Relaxed structures from a DFT study of gaseous GaMe(vinyl); name: methyl(vinyl)gallium

They can include metastable forms and fragments. An ion may have rearranged or come apart. Learned potentials proposed many of the starting structures.

The neutral form of GaMe(vinyl) (3 C, 1 Ga and 6 H atoms, doublet), relaxed in ωB97X-D3(BJ):
10
pbc="F F F"
Ga -0.553 -0.725 -1.177
C 1.433 -0.689 -1.003
H 1.773 0.351 -0.983
H 1.717 -1.157 -0.055
H 1.937 -1.21 -1.816
C -0.893 0.811 1.225
C -1.568 0.214 0.243
H 0.195 0.797 1.267
H -1.386 1.344 2.038
H -2.654 0.265 0.26

The cation of GaMe(vinyl) (3 C, 1 Ga and 6 H atoms, charge +1, singlet), relaxed in ωB97X-D3(BJ):
10
pbc="F F F"
Ga 0.503 -0.108 0.139
C 2.028 -0.833 -0.744
H 2.909 -0.235 -0.502
H 2.186 -1.863 -0.419
H 1.867 -0.815 -1.825
C -2.167 0.74 0.302
C -1.025 0.606 0.983
H -2.281 0.456 -0.74
H -3.053 1.149 0.779
H -0.966 0.904 2.026

The anion of GaMe(vinyl) (3 C, 1 Ga and 6 H atoms, charge -1, singlet), relaxed in ωB97X-D3(BJ):
10
pbc="F F F"
Ga 0.076 -0.938 1.091
C -1.692 -1.237 0.015
H -2.322 -2.049 0.395
H -2.285 -0.309 0.02
H -1.448 -1.452 -1.037
C 1.911 1.265 0.117
C 0.747 0.643 -0.099
H 2.288 2.094 -0.491
H 2.558 0.96 0.942
H 0.167 1.023 -0.953
